Relaxed crystal structures

KBrF6 (R-3m), relaxed in r2SCAN+rVV10:
{"group": "R-3m", "cell": {"a": 7.482, "c": 7.174}, "sites": [["K", "3a", 0, 0, 0], ["Br", "3b", 0, 0, 0.5], ["F", "18h", 0.1163, 0.8837, 0.6563]]}

RbPF6 (R-3), relaxed in r2SCAN+rVV10:
{"group": "R-3", "cell": {"a": 7.185, "c": 7.25}, "sites": [["Rb", "3a", 0, 0, 0], ["P", "3b", 0, 0, 0.5], ["F", "18f", 0.1484, 0.9435, 0.6294]]}

AlAcF6 (R-3m), relaxed in r2SCAN+rVV10:
{"group": "R-3m", "cell": {"a": 7.027, "c": 6.778}, "sites": [["Ac", "3a", 0, 0, 0], ["Al", "3b", 0, 0, 0.5], ["F", "18h", 0.1171, 0.8829, 0.6617]]}
